Relaxed structures: amorphous SiO2/HfO2 with an oxide layer of 50% Ti and 50% W

Each slab has the added oxide between SiO2 below and HfO2 above. Learned potentials melted, quenched and relaxed it. DFT then relaxed only its middle, for up to 12 steps.

A slab (Hf24O116Si24Ti4W4), relaxed in r2SCAN:
172
Lattice="10.5 0 0 0 10.5 0 0 0 30" pbc="T T F"
O 1.223 1.496 5.399
O 0.797 4.043 5.392
O 8.543 4.627 5.368
O 10.306 6.548 5.39
O 5.775 4.204 5.629
O 3.434 2.932 5.683
O 0.224 9.252 5.728
Si 10.056 5 5.872
Si 1.808 2.898 6.008
Si 1.114 0.074 6.18
Si 7.151 4.893 6.192
O 6.842 6.506 6.224
O 2.092 7.518 6.22
O 2.669 10.062 6.234
Si 0.482 7.724 6.272
O 4.549 8.046 6.53
Si 4.738 3.371 6.586
Si 3.081 8.616 6.868
Si 5.918 7.465 7.161
O 5.706 2.26 7.356
O 0.391 0.531 7.548
O 10.038 4.964 7.503
O 1.788 3.089 7.645
O 7.397 4.171 7.639
O 6.677 8.809 7.643
O 8.363 1.619 7.733
O 4.088 4.281 7.782
O 0.072 7.45 7.847
Si 7.131 2.637 8.123
Si 9.507 0.617 8.356
O 2.691 8.867 8.433
Si 2.647 4.184 8.518
O 1.87 5.605 8.507
Si 0.286 5.98 8.528
O 5.611 6.534 8.453
O 8.942 9.605 8.46
Si 7.537 9.067 8.988
O 6.892 2.602 9.744
Si 6.583 6.411 9.683
O 7.682 7.534 9.698
O 9.82 1.246 9.786
O 2.913 3.546 9.943
Si 2.955 9.449 9.904
O 10.183 5.85 10.012
O 4.533 9.784 10.046
O 7.018 9.976 10.168
O 2.098 0.268 10.307
O 6.258 5.302 10.673
O 2.641 8.24 10.91
O 9.79 3.527 11.118
Si 5.698 10.042 11.135
Si 9.675 1.919 11.244
Si 6.793 2.235 11.364
Si 10.437 4.986 11.402
O 5.683 1.071 11.637
Si 2.749 3.752 11.56
O 1.503 4.768 11.623
Si 1.875 0.835 11.845
O 8.209 1.626 11.838
O 4.055 4.579 12.001
O 0.323 1.21 12.122
O 2.705 2.205 12.069
Si 5.601 4.88 12.204
O 6.414 3.497 12.304
O 5.746 8.88 12.252
Si 2.372 8.452 12.505
O 9.789 5.769 12.652
O 0.971 7.7 12.7
O 2.337 10.077 12.774
O 5.852 6.31 12.885
O 3.608 7.774 13.286
Si 5.232 7.742 13.357
O 2.076 3.951 14.029
W 10.228 7.075 14.02
O 8.604 7.689 14.259
O 7.971 4.03 14.707
O 4.649 4.659 14.781
O 5.678 8.028 14.862
O 0.5 8.541 14.973
W 3.202 3.869 15.345
O 0.223 6.083 15.41
O 0.999 0.749 15.534
O 8.695 10.039 15.463
O 3.485 2.087 15.736
O 3.681 9.905 15.897
O 2.936 7.167 16.093
O 7.45 6.346 16.21
W 10.312 10.027 16.238
W 7.755 4.55 16.325
Hf 7.672 8.276 16.277
Ti 4.387 8.389 16.363
Ti 2.563 0.738 16.567
Ti 1.272 7.289 16.681
O 6.241 3.792 16.936
O 2.436 4.496 16.854
O 6.046 9.205 16.938
O 9.636 8.342 17.123
O 1.569 9.198 17.135
O 9.303 4.119 17.151
O 9.972 0.347 17.781
O 1.915 1.005 18.256
O 1.164 6.489 18.329
O 4.134 8.181 18.337
O 7.598 8.041 18.517
O 4.131 2.945 18.681
O 7.643 5.3 18.726
O 4.291 5.432 18.741
O 7.574 0.078 18.818
O 4.281 0.155 18.761
O 7.742 2.88 18.85
O 0.612 3.429 18.905
Hf 2.538 4.221 18.934
Hf 5.907 4.025 19.006
Hf 5.909 9.409 19.024
Hf 9.204 9.306 19.115
Hf 2.535 9.457 19.06
Ti 9.274 3.985 19.151
O 0.646 8.923 19.466
Hf 4.157 1.569 20.23
Hf 0.777 1.724 20.177
Hf 4.219 6.74 20.219
Hf 7.632 6.661 20.169
Hf 7.686 1.484 20.271
Hf 0.74 7.041 20.297
O 5.896 7.888 20.376
O 5.901 2.628 20.489
O 9.462 2.648 20.529
O 2.45 2.767 20.516
O 9.531 5.356 20.505
O 9.274 7.82 20.502
O 2.635 7.981 20.483
O 9.456 0.17 20.643
O 2.365 5.469 20.596
O 5.912 0.127 20.723
O 2.402 0.219 20.68
O 5.949 5.358 20.696
O 0.681 1.29 22.339
O 4.188 1.287 22.334
O 7.693 1.287 22.334
O 0.691 6.542 22.348
O 4.197 6.542 22.34
O 7.691 6.54 22.343
O 0.688 4.016 22.537
O 4.191 4.013 22.525
O 7.691 4.012 22.534
O 0.686 9.262 22.54
O 4.187 9.261 22.533
O 7.691 9.259 22.536
Hf 2.442 5.132 22.824
Hf 5.941 5.131 22.822
Hf 9.439 5.132 22.83
Hf 2.437 10.379 22.823
Hf 5.94 10.375 22.817
Hf 9.437 10.379 22.824
Hf 0.687 2.544 23.924
Hf 4.189 2.544 23.916
Hf 7.688 2.539 23.921
Hf 0.688 7.795 23.933
Hf 4.19 7.793 23.927
Hf 7.689 7.792 23.93
O 5.94 1.248 24.286
O 9.435 1.249 24.297
O 2.437 1.252 24.291
O 2.442 3.692 24.346
O 5.936 3.69 24.347
O 2.447 6.5 24.298
O 5.94 6.497 24.299
O 9.438 6.499 24.305
O 5.939 8.941 24.35
O 9.437 3.691 24.354
O 2.438 8.943 24.354
O 9.437 8.943 24.358

A slab (Hf24O116Si24Ti4W4), relaxed in r2SCAN:
172
Lattice="10.5 0 0 0 10.5 0 0 0 30" pbc="T T F"
O 4.267 8.167 5.334
O 5.078 5.465 5.388
O 4.216 2.88 5.462
O 3.462 0.288 5.577
O 9.48 2.924 5.774
O 6.843 3.628 5.826
O 1.594 2.156 5.856
Si 5.203 6.975 6.013
O 1.657 8.867 5.973
Si 3.172 1.799 6.133
Si 5.261 3.991 6.087
O 6.788 7.422 6.115
Si 3.259 9.254 6.084
O 10.28 0.239 6.209
O 8.656 5.58 6.297
O 9.494 8.159 6.345
Si 0.085 1.847 6.405
Si 8.335 3.964 6.401
Si 0.212 9.227 6.696
Si 8.275 7.118 6.777
O 4.516 6.729 7.453
O 3.427 1.845 7.744
O 4.916 3.97 7.7
O 3.715 9.208 7.655
O 0.013 2.103 8.007
O 8.313 3.641 7.982
O 0.502 9.185 8.315
O 8.092 7.309 8.397
Si 3.869 7.798 8.452
Si 4.4 2.756 8.673
Si 9.313 2.744 8.875
O 2.362 7.375 8.88
O 5.733 1.923 9.068
O 8.336 1.593 9.526
O 10.127 3.73 9.85
O 4.821 8.04 9.767
Si 8.558 7.419 9.931
Si 0.299 9.534 9.88
O 3.646 3.068 10.04
Si 6.865 1.814 10.211
O 1.868 9.739 10.209
O 9.911 8.226 10.281
Si 2.17 6.702 10.412
O 3.272 5.537 10.474
O 8.716 5.915 10.474
O 7.34 8.167 10.637
O 0.765 5.945 10.773
O 10.182 0.164 10.923
Si 9.964 4.971 10.858
O 7.116 3.209 11.031
Si 5.818 7.849 11.043
O 6.341 0.676 11.244
Si 3.349 4.114 11.214
O 5.693 6.365 11.625
O 2.589 7.779 11.583
Si 2.495 9.419 11.654
O 3.774 10.389 11.8
O 1.931 3.744 11.916
O 9.401 4.193 12.205
O 4.529 4.159 12.317
O 5.615 8.864 12.287
Si 5.321 10.453 12.291
Si 7.888 3.611 12.397
Si 10.495 0.099 12.547
Si 5.536 5.324 12.841
O 1.409 9.813 12.784
O 0.248 1.617 13.153
O 7.004 4.709 13.161
O 3.126 1.985 13.301
O 7.898 2.237 13.317
O 9.361 9.741 13.308
Ti 1.402 2.988 13.468
O 5.483 0.656 13.763
O 9.616 6.988 14.125
O 0.672 4.663 14.187
O 4.955 5.963 14.193
O 6.917 7.843 14.41
Ti 8.6 8.472 14.456
O 5.668 2.796 14.789
W 3.997 1.838 14.872
W 7.196 1.699 14.966
O 2.282 2.857 15.236
O 7.81 10.493 15.209
Ti 5.423 7.323 15.341
O 3.683 8.048 15.307
W 10.355 5.765 15.408
O 3.576 0.252 15.513
O 8.406 2.689 15.822
O 8.658 5.512 16.073
O 0.72 7.081 16.223
O 8.709 8.358 16.355
O 5.569 8.916 16.584
O 6.294 1.171 16.711
O 4.11 2.641 16.684
O 1.647 9.483 16.743
O 0.448 4.51 16.755
W 3.409 9.095 16.822
O 5.74 6.298 16.95
Hf 2.095 3.219 17.248
Hf 7.293 9.821 17.23
O 0.422 2.137 17.436
Ti 9.42 3.107 17.444
Hf 10.496 8.613 17.677
Hf 7.707 6.258 17.75
O 3.167 7.648 18.011
O 3.994 10.257 18.093
O 9.188 10.035 18.183
Hf 5.002 1.603 18.264
O 8.388 1.962 18.294
O 8.304 4.483 18.477
O 3.023 4.713 18.488
O 9.705 6.807 18.503
O 2.858 1.882 18.634
O 7.314 8.104 18.58
Hf 4.535 6.213 18.761
O 6.467 0.015 19.13
O 1.071 8.92 19.319
O 6.339 5.757 19.41
O 5.777 2.953 19.485
O 0.237 4.34 19.512
Si 10.083 5.849 19.798
Hf 8.886 0.837 19.888
O 4.795 7.936 19.86
O 0.278 1.119 20.076
Hf 7.256 4.084 20.224
Hf 6.593 8.792 20.234
Hf 2.14 0.967 20.294
Hf 2.071 4.536 20.341
Hf 2.475 7.996 20.29
O 0.962 6.446 20.453
O 8.758 5.843 20.744
O 3.413 6.058 20.687
O 8.473 2.634 20.84
O 8.383 9.622 20.843
O 2.897 2.762 20.903
O 3.155 9.796 20.852
O 1.97 0.943 22.46
O 7.22 0.94 22.46
O 1.97 4.441 22.462
O 7.217 4.442 22.462
O 1.97 7.942 22.459
O 7.22 7.938 22.459
O 4.497 0.942 22.661
O 9.75 0.939 22.66
O 4.497 4.445 22.66
O 9.748 4.436 22.661
O 4.498 7.942 22.658
O 9.748 7.939 22.658
Hf 3.387 2.693 22.945
Hf 8.637 2.688 22.946
Hf 3.386 6.194 22.945
Hf 8.637 6.189 22.945
Hf 3.387 9.691 22.945
Hf 8.638 9.69 22.945
Hf 0.726 0.937 24.048
Hf 5.972 0.94 24.047
Hf 0.723 4.437 24.047
Hf 5.972 4.442 24.048
Hf 0.722 7.938 24.046
Hf 5.975 7.94 24.046
O 2.021 2.689 24.418
O 7.268 2.69 24.417
O 2.021 6.192 24.419
O 7.271 6.193 24.419
O 2.021 9.69 24.418
O 7.27 9.693 24.416
O 4.827 2.694 24.473
O 10.08 2.687 24.472
O 4.83 6.194 24.472
O 10.081 6.188 24.47
O 4.829 9.691 24.472
O 10.08 9.688 24.471

A slab (Hf24O116Si24Ti4W4), relaxed in r2SCAN:
172
Lattice="10.5 0 0 0 10.5 0 0 0 30" pbc="T T F"
O 6.141 0.869 5.233
O 5.346 5.989 5.411
O 4.824 8.987 5.354
O 8.602 1.873 5.52
O 6.362 3.542 5.459
O 3.577 0.885 5.853
Si 7.016 2.098 5.859
Si 4.957 0.007 5.961
O 0.947 1.643 5.994
O 10.083 3.88 5.982
O 9.335 6.486 6.044
Si 5.143 7.518 6.021
O 1.465 5.712 6.087
Si 9.977 2.309 6.328
Si 5.979 4.816 6.389
Si 10.425 5.354 6.539
O 6.708 7.78 6.501
O 1.809 9.721 6.645
Si 2.174 0.802 6.674
Si 7.979 6.825 6.919
O 3.753 7.246 6.884
O 7.331 5.355 7.108
Si 2.366 6.455 7.238
O 6.782 2.084 7.472
O 5.356 10.391 7.558
O 5.014 4.557 7.67
O 1.222 7.476 7.783
O 9.706 1.882 7.875
Si 1.21 9.049 7.993
O 10.347 5.186 8.154
O 8.545 7.534 8.239
Si 6.513 0.741 8.329
O 2.41 1.189 8.27
O 10.334 9.829 8.268
O 7.905 10.429 8.348
O 2.702 5.34 8.365
Si 9.359 0.531 8.709
Si 4.13 4.897 8.986
Si 9.303 6.215 9.1
O 2.224 9.323 9.249
Si 2.407 0.372 9.688
O 6.051 1.416 9.733
O 4.049 3.43 9.737
O 7.924 5.565 9.704
O 5.113 5.887 9.855
O 9.308 0.948 10.256
O 3.75 0.791 10.423
Si 4.71 2.08 10.384
O 10.189 6.645 10.387
Si 6.583 5.806 10.608
O 1.276 0.665 10.786
Si 10.402 1.148 11.44
O 6.586 4.478 11.532
O 6.73 7.158 11.504
O 5.008 2.429 11.936
O 0.109 2.71 11.855
Si 10.005 6.369 11.986
O 9.297 4.937 12.255
O 9.065 7.502 12.635
O 9.84 0.372 12.731
O 0.931 6.341 12.742
O 8.172 2.583 12.774
Ti 6.342 3.233 12.793
Si 9.565 3.461 12.83
Si 7.47 7.757 12.835
O 7.312 9.337 13.115
Hf 8.14 0.5 13.745
O 4.327 7.699 13.701
O 6.356 1.478 13.899
O 5.594 4.605 13.96
O 6.929 6.964 14.143
O 3.572 10.352 14.127
Si 1.223 6.378 14.347
O 9.983 3.441 14.389
O 3.354 2.881 14.579
O 1.588 7.988 14.624
O 2.593 5.574 14.661
W 3.313 8.675 14.655
Si 6.515 5.63 14.924
Hf 4.744 1.419 15.13
Ti 3.944 4.423 15.139
O 10.447 5.908 15.21
O 7.855 4.843 15.293
O 8.853 0.294 15.611
O 5.568 2.975 16.057
W 9.588 4.349 16.074
O 5.397 5.857 16.101
O 3.876 8.64 16.368
O 5.809 0.432 16.586
O 3.301 1.196 16.636
O 0.671 1.46 16.596
O 8.67 2.746 16.775
O 0.672 3.886 16.761
Ti 2.186 2.604 17.025
O 3.41 4.225 16.959
W 9.64 0.738 17.244
Hf 6.712 2.272 17.636
O 9.089 5.359 17.567
Hf 4.385 10.072 17.755
Ti 4.799 5.158 17.858
O 10.403 9.736 17.879
O 7.967 0.573 18.234
O 6.042 4.095 18.304
O 2.722 0.086 18.841
O 2.2 2.683 18.804
O 4.961 1.412 18.859
O 10.172 1.564 19.032
Si 9.485 5.877 19.071
O 0.505 6.376 19.099
O 4.921 8.805 19.151
O 7.657 2.696 19.472
O 4.189 5.679 19.455
O 8.407 6.983 19.541
Hf 0.853 10.166 19.714
W 3.524 1.44 20.067
O 9.479 4.548 20.101
Hf 0.627 3.1 20.328
O 1.672 8.561 20.28
Hf 8.218 0.942 20.377
O 9.549 9.849 20.653
O 1.709 1.326 20.83
O 6.949 9.825 20.794
O 3.911 2.978 20.89
O 1.81 4.648 20.884
Hf 1.334 6.702 20.891
Hf 8.36 8.213 21.106
Hf 5.195 8.874 21.081
O 4.116 0.171 21.168
Hf 7.793 3.736 21.217
O 6.199 4.812 21.299
Hf 4.253 5.008 21.322
O 9.672 2.237 21.495
O 6.913 1.963 21.672
O 3.3 6.864 21.666
O 10.03 7.151 21.691
O 6.507 7.46 21.655
O 1.292 3.355 23.301
O 4.785 3.357 23.299
O 8.293 3.354 23.298
O 1.291 8.604 23.296
O 4.786 8.607 23.296
O 8.293 8.605 23.293
O 1.295 0.828 23.49
O 4.793 0.832 23.49
O 8.295 0.83 23.491
O 1.296 6.077 23.492
O 4.793 6.08 23.491
O 8.296 6.078 23.485
Hf 3.043 1.949 23.783
Hf 6.545 1.946 23.782
Hf 10.046 1.946 23.783
Hf 3.044 7.197 23.782
Hf 6.546 7.196 23.777
Hf 10.046 7.195 23.779
Hf 1.295 4.611 24.885
Hf 4.794 4.614 24.882
Hf 8.296 4.612 24.878
Hf 1.294 9.86 24.881
Hf 4.793 9.863 24.88
Hf 8.295 9.859 24.879
O 6.543 3.322 25.25
O 6.544 8.57 25.245
O 10.043 8.568 25.248
O 3.045 0.512 25.309
O 6.544 0.51 25.308
O 10.045 0.509 25.31
O 3.043 3.321 25.255
O 10.045 3.319 25.253
O 3.046 5.763 25.312
O 6.547 5.762 25.305
O 10.043 5.762 25.308
O 3.042 8.571 25.251

A slab (Hf24O116Si24Ti4W4), relaxed in r2SCAN:
172
Lattice="10.5 0 0 0 10.5 0 0 0 30" pbc="T T F"
O 1.266 4.502 5.356
O 9.204 5.132 5.533
O 0.423 7.21 5.464
O 2.024 1.841 5.681
O 6.231 4.824 5.721
O 1.295 9.807 5.749
O 7.524 7.031 5.789
Si 0.225 5.643 5.92
O 9.134 9.117 5.904
O 6.347 9.361 5.87
O 3.734 3.728 6.065
Si 7.704 5.474 6.127
Si 2.143 3.384 6.185
Si 0.193 8.676 6.189
O 3.873 10.435 6.273
Si 2.305 0.413 6.415
Si 7.675 8.526 6.351
Si 4.957 4.532 6.749
Si 5.14 9.681 6.946
O 4.251 5.845 7.387
O 0.579 5.734 7.514
O 1.551 3.405 7.726
O 7.866 5.01 7.676
O 4.654 8.32 7.685
O 0.396 8.59 7.781
O 2.048 0.667 7.998
O 5.615 3.677 7.966
O 7.579 8.41 7.976
O 5.914 10.472 8.147
O 7.849 2.363 8.415
Si 7.139 3.821 8.495
Si 4.088 7.032 8.475
Si 1.022 4.642 8.638
O 2.556 7.418 8.825
O 10.298 1.351 9.005
Si 7.001 9.549 8.971
Si 1.189 8.236 9.129
Si 1.237 0.707 9.383
Si 8.762 1.484 9.5
O 8.161 10.494 9.523
O 2.307 4.978 9.582
O 10.311 4.663 9.757
O 4.585 6.345 9.861
O 0.16 7.285 9.905
O 1.24 9.639 9.921
O 7.1 4.188 10.056
O 6.266 8.75 10.163
Si 3.406 5.496 10.645
O 1.927 1.279 10.716
Si 10.082 6.024 10.693
O 8.49 6.193 10.984
O 3.805 9.469 11.007
O 8.857 1.947 11.053
O 3.956 4.184 11.399
Si 7.55 4.948 11.389
Si 5.33 9.183 11.403
O 2.906 6.442 11.831
Ti 2.35 10.331 11.89
O 6.03 0.017 12.041
O 0.366 6.063 12.101
O 5.704 2.548 12.249
O 6.195 5.229 12.229
O 1.569 8.592 12.329
O 8.39 4.045 12.43
Si 8.951 2.544 12.55
Si 5.134 4.03 12.467
Si 1.612 7.028 12.599
O 5.444 8.075 12.589
O 3.639 0.823 12.868
Si 5.21 1.133 12.877
O 10.425 2.741 13.201
O 1.065 0.304 13.323
O 8.15 1.644 13.64
O 4.673 4.086 14.047
O 1.677 6.694 14.188
O 5.755 1.136 14.424
Ti 5.38 8.107 14.365
O 2.193 2.757 14.552
Si 0.524 2.814 14.696
O 9.203 6.385 14.684
O 9.034 9.951 14.72
O 6.061 6.432 14.769
O 3.761 8.702 14.848
Ti 0.343 10.393 14.821
W 7.473 0.445 14.952
O 6.587 9.288 15.053
Ti 0.458 6.013 15.344
W 3.57 3.529 15.42
O 0.236 4.192 15.443
W 7.648 5.889 15.502
O 0.204 1.551 15.66
O 7.574 4.198 15.745
O 1.445 9.385 15.886
O 2.887 4.917 16.113
O 7.634 1.106 16.537
W 3.073 8.883 16.646
O 4.046 2.499 16.784
O 0.681 6.747 16.884
O 7.706 6.718 17.034
O 4.037 7.365 17.006
O 4.019 10.256 17.139
O 2.182 8.592 18.327
O 6.063 2.739 18.639
O 9.402 2.788 18.641
O 6.073 0.257 18.733
O 9.443 0.26 18.718
Hf 4.429 1.47 18.68
O 2.37 0.837 18.769
O 5.944 5.51 18.757
O 9.482 5.577 18.803
O 6.054 8.025 18.805
O 9.409 8.062 18.768
O 2.497 5.849 18.857
Hf 0.621 6.918 18.946
Hf 0.498 1.528 18.993
Hf 7.73 1.597 18.996
Hf 4.389 6.823 18.963
Hf 7.747 6.877 19.126
O 3.959 3.131 19.879
O 0.91 3.166 20.087
Hf 5.938 4.13 20.179
Hf 9.464 4.2 20.195
Hf 5.966 9.447 20.249
Hf 2.443 9.657 20.175
Hf 2.48 4.46 20.3
O 4.058 8.373 20.275
Hf 9.438 9.427 20.265
O 0.803 8.406 20.422
O 7.714 3.056 20.469
O 4.237 0.4 20.592
O 7.719 8.333 20.614
O 0.639 0.438 20.692
O 7.728 0.375 20.688
O 0.682 5.638 20.708
O 4.276 5.575 20.734
O 7.695 5.554 20.698
O 2.462 4.472 22.358
O 5.965 4.464 22.361
O 9.462 4.467 22.358
O 2.457 9.718 22.357
O 5.963 9.715 22.363
O 9.453 9.718 22.361
O 2.46 6.995 22.543
O 9.457 6.992 22.547
O 2.462 1.742 22.559
O 5.962 1.739 22.566
O 9.46 1.743 22.561
O 5.959 6.988 22.551
Hf 0.709 0.628 22.847
Hf 0.708 5.877 22.835
Hf 4.208 5.875 22.841
Hf 7.709 5.873 22.841
Hf 4.21 0.628 22.853
Hf 7.711 0.625 22.854
Hf 2.462 3.214 23.943
Hf 5.964 3.21 23.948
Hf 9.464 3.213 23.945
Hf 2.458 8.458 23.937
Hf 5.96 8.456 23.941
Hf 9.458 8.457 23.94
O 0.711 4.503 24.309
O 4.209 4.501 24.313
O 7.714 4.501 24.316
O 0.705 9.747 24.312
O 4.205 9.746 24.315
O 7.707 9.745 24.321
O 0.713 2.062 24.374
O 4.211 2.062 24.38
O 7.713 2.06 24.382
O 0.71 7.307 24.363
O 4.206 7.306 24.367
O 7.709 7.304 24.368

A slab (Hf24O116Si24Ti4W4), relaxed in r2SCAN:
172
Lattice="10.5 0 0 0 10.5 0 0 0 30" pbc="T T F"
O 4.432 2.27 5.293
O 1.666 3.479 5.41
O 6.175 0.134 5.578
O 9.395 3.806 5.637
O 7.003 2.709 5.711
Si 5.783 1.675 6.02
Si 3.135 2.977 6.026
O 8.606 9.774 5.962
O 6.801 7.912 6.235
O 7.207 5.324 6.253
O 0.163 8.031 6.285
Si 0.353 3.848 6.361
Si 7.929 3.869 6.364
Si 7.053 9.508 6.405
O 0.58 0.2 6.519
O 3.737 4.37 6.591
O 2.503 6.864 6.738
Si 10.016 9.482 6.702
O 2.725 1.775 7.032
O 0.433 5.36 6.978
Si 6.63 6.561 7.14
Si 0.928 6.899 7.191
Si 3.577 5.791 7.337
O 5.041 6.431 7.429
Si 1.262 1.297 7.521
O 0.365 2.667 7.508
O 5.627 1.62 7.655
O 8.175 3.65 7.95
O 6.676 9.743 7.978
O 9.646 9.429 8.27
O 7.392 6.573 8.585
Si 6.426 0.661 8.712
O 0.65 7.372 8.746
O 2.892 5.455 8.768
O 1.536 0.612 8.95
O 7.923 1.244 8.975
Si 8.254 2.954 9.411
Si 10.085 8.36 9.44
O 8.834 4.566 9.913
Si 8.178 6.046 9.9
O 5.604 0.655 10.132
O 9.101 7.349 10.222
O 2.898 9.432 10.313
Si 1.528 10.285 10.337
Si 3.008 5.527 10.391
O 0.271 9.297 10.54
O 4.916 7.812 10.551
O 2.156 4.258 10.863
O 8.008 2.535 10.958
O 7.031 6.012 11.022
O 2.459 6.939 10.976
O 4.494 5.403 11.162
Si 3.461 8.223 11.184
Si 5.628 6.617 11.418
O 0.014 2.865 11.513
Si 5.319 1.248 11.645
O 5.036 2.839 11.638
O 1.489 0.655 11.671
Si 1.315 3.615 12.073
Si 9.04 2.738 12.195
O 3.976 0.615 12.329
O 6.51 0.85 12.661
O 3.613 8.473 12.795
Si 2.514 1.033 12.857
O 2.371 2.671 12.892
O 8.672 4.118 12.928
O 5.86 7.298 12.86
O 9.041 1.426 13.136
Ti 4.578 3.941 13.06
O 0.803 4.746 13.075
O 6.155 4.738 13.392
O 3.24 5.342 13.681
O 8.088 8.973 13.661
O 10.489 6.885 13.753
Si 4.912 8.207 13.806
Ti 7.758 0.338 13.858
Si 7.647 4.7 14.029
O 2.047 0.359 14.254
W 1.633 5.909 14.302
O 4.566 2.869 14.431
O 8.046 6.234 14.439
O 10.453 9.249 14.505
O 5.553 9.505 14.499
W 9.132 7.783 14.556
O 1.954 7.712 15.025
O 4.501 7.276 15.065
O 7.74 3.662 15.257
W 1.553 9.438 15.46
O 7.993 0.85 15.572
O 1.311 5.084 15.732
O 5.229 4.889 16.241
O 5.491 1.192 16.305
Ti 4.91 2.912 16.262
O 9.182 7.859 16.314
O 3.202 9.689 16.276
Hf 5.131 9.828 16.532
Ti 8.073 2.448 16.575
W 4.84 6.533 16.779
O 6.161 8.019 16.881
O 0.659 9.479 17.004
O 3.364 2.873 17.082
O 9.69 2.869 17.179
O 3.211 6.586 17.274
O 6.557 3.142 17.482
Hf 9.859 8.335 18.34
O 5.425 6.456 18.638
O 5.032 9.472 18.58
O 8.101 9.572 18.571
O 0.732 6.988 18.715
O 1.303 1.372 18.862
O 8.336 7.011 18.859
O 4.761 1.48 19.031
O 8.215 1.837 19.023
Hf 2.98 2.603 19.033
Hf 6.613 8.224 19.033
Hf 10.214 2.727 19.12
Hf 6.288 2.797 19.441
O 1.529 3.96 19.414
O 4.419 3.923 19.64
O 9.671 4.467 19.915
O 10.187 9.569 19.98
Hf 1.122 5.808 20.212
Hf 8.287 0.232 20.314
Hf 4.705 0.006 20.399
O 6.756 4.458 20.417
Hf 4.876 5.653 20.435
O 2.964 9.522 20.418
Hf 1.366 0.126 20.494
Hf 8.315 5.782 20.465
O 6.571 9.548 20.618
O 3.019 6.404 20.773
O 10.038 1.542 20.87
O 2.987 1.575 20.907
O 6.502 6.957 20.879
O 6.559 1.513 20.956
O 10.017 6.808 21.02
O 1.282 0.358 22.556
O 4.783 0.362 22.556
O 8.289 0.358 22.557
O 1.28 5.608 22.557
O 4.779 5.611 22.555
O 8.289 5.61 22.557
O 4.778 2.889 22.749
O 1.281 2.887 22.753
O 8.279 2.887 22.754
O 1.278 8.136 22.756
O 4.777 8.138 22.753
O 8.275 8.136 22.755
Hf 3.029 1.775 23.04
Hf 6.527 1.777 23.041
Hf 10.03 1.773 23.04
Hf 3.027 7.026 23.042
Hf 6.526 7.025 23.043
Hf 10.027 7.024 23.043
Hf 1.281 4.36 24.142
Hf 4.778 4.361 24.14
Hf 8.282 4.36 24.141
Hf 1.279 9.611 24.142
Hf 4.778 9.611 24.141
Hf 8.279 9.61 24.142
O 3.028 0.406 24.513
O 6.53 0.405 24.511
O 10.03 0.404 24.514
O 3.028 5.656 24.514
O 6.53 5.654 24.512
O 10.031 5.655 24.517
O 3.031 3.215 24.566
O 6.527 3.215 24.566
O 10.03 3.214 24.564
O 3.029 8.466 24.567
O 6.524 8.464 24.569
O 10.026 8.464 24.567
